Relaxed structures from a DFT study of the aqueous oxidation of the Si-Ge bond of SiH2(OH)-Ge(GeH3)3 (a cluster model of SiGe) by H2O2; 3 further explicit waters, multistep oxidation

They can include metastable forms and fragments. Learned potentials proposed many of the starting structures.

The reactants' complex (4 Ge, 20 H, 6 O and 1 Si atoms, singlet), relaxed in B3LYP-D4 in a continuum of water:
31
pbc="F F F"
O 0.079 -1.515 1.85
Si -0.491 0.042 1.961
Ge -1.123 1.051 -0.113
Ge -2.365 3.075 0.478
Ge -2.63 -0.341 -1.441
Ge 0.751 1.754 -1.504
O 2.641 -2.14 1.378
O 2.822 -1.474 0.114
O -0.954 -3.277 0.184
O 0.799 -2.255 -1.621
O 3.451 0.967 1.033
H -0.405 -2.176 1.27
H -1.68 0.078 2.858
H 0.598 0.822 2.602
H -2.795 3.829 -0.799
H -1.51 4.035 1.334
H -3.639 2.73 1.28
H -3.665 0.546 -2.168
H -1.858 -1.142 -2.51
H -3.4 -1.344 -0.553
H 0.236 2.58 -2.703
H 1.559 0.562 -2.053
H 1.717 2.656 -0.699
H 1.693 -1.924 1.599
H 3.054 -0.541 0.386
H -1.868 -3.089 -0.082
H -0.389 -2.954 -0.565
H 1.502 -1.905 -1.026
H 0.395 -1.465 -2.013
H 3.069 1.69 0.508
H 4.408 1.127 1.013

The products' complex (4 Ge, 20 H, 6 O and 1 Si atoms, singlet), relaxed in B3LYP-D4 in a continuum of water:
31
pbc="F F F"
O 1.891 0.956 -1.733
Si 1.377 1.704 -0.357
Ge -1.167 0.605 1.253
Ge -1.38 2.553 2.718
Ge -1.332 -1.507 2.47
Ge -2.654 0.73 -0.69
O 1.645 -1.939 0.424
O 0.585 0.655 0.625
O 3.617 -1.201 -1.416
O 0.084 -0.402 -3.114
O -0.381 -2.423 -1.358
H 1.211 0.481 -2.298
H 0.475 2.834 -0.682
H 2.61 2.176 0.309
H -0.405 2.442 3.909
H -2.821 2.638 3.258
H -1.061 3.845 1.938
H -2.604 -1.458 3.341
H -1.437 -2.702 1.505
H -0.105 -1.696 3.383
H -2.873 -0.661 -1.316
H -2.07 1.675 -1.756
H -4.018 1.281 -0.226
H 1.316 -1.032 0.609
H 2.419 -1.789 -0.165
H 4.468 -0.915 -1.052
H 3.114 -0.37 -1.579
H -0.11 -1.171 -2.514
H 0.451 -0.792 -3.922
H 0.347 -2.315 -0.693
H -1.19 -2.2 -0.872

An intermediate (4 Ge, 20 H, 6 O and 1 Si atoms, singlet), relaxed in B3LYP-D4 in a continuum of water:
31
pbc="F F F"
O -0.918 -2.404 0.583
Si -0.244 -1.017 1.503
Ge 1.051 -0.179 -0.396
Ge 0.35 -1.059 -2.569
Ge 3.322 -1.037 -0.079
Ge 1.338 2.219 -0.773
O -0.002 0.662 3.683
O 0.335 0.602 2.258
O -2.39 1.165 -0.92
O -2.862 -1.286 -0.814
O -1.586 2.184 1.246
H -0.289 -2.916 0.052
H -1.631 -0.685 1.928
H 0.567 -1.816 2.467
H -0.014 -2.56 -2.513
H -0.883 -0.305 -3.122
H 1.476 -0.902 -3.621
H 3.337 -2.582 0.017
H 4.27 -0.645 -1.237
H 3.952 -0.5 1.229
H 0.081 2.845 -1.422
H 2.516 2.478 -1.745
H 1.633 3.006 0.524
H 0.793 0.282 4.097
H -0.821 1.669 1.636
H -1.672 1.267 -1.572
H -2.591 0.122 -0.836
H -2.142 -1.782 -0.312
H -3.69 -1.47 -0.343
H -1.24 3.072 1.066
H -2.044 1.572 -0.015

An intermediate (4 Ge, 20 H, 6 O and 1 Si atoms, singlet), relaxed in B3LYP-D4 in a continuum of water:
31
pbc="F F F"
O 0.322 -2.52 1.014
Si 0.276 -0.278 1.674
Ge 1.168 0.247 -0.488
Ge -0.251 -0.356 -2.377
Ge 3.289 -0.936 -0.762
Ge 1.648 2.636 -0.674
O -0.441 1.505 3.477
O 0.103 1.413 2.124
O -3.419 -0.347 0.206
O -2.08 -2.713 -0.207
O -2.067 2.063 0.455
H 1.035 -2.821 0.428
H -1.11 -0.736 1.882
H 1.243 -0.771 2.679
H -0.354 -1.886 -2.552
H -1.675 0.218 -2.243
H 0.377 0.221 -3.666
H 3.09 -2.463 -0.625
H 3.892 -0.657 -2.156
H 4.316 -0.495 0.303
H 0.356 3.48 -0.695
H 2.414 2.92 -1.986
H 2.523 3.131 0.498
H 0.323 1.846 3.976
H -1.301 1.964 1.063
H -2.534 -1.841 -0.09
H -2.913 0.5 0.267
H -0.526 -2.658 0.51
H -1.958 -2.802 -1.164
H -1.666 2.331 -0.387
H -4.081 -0.193 -0.485
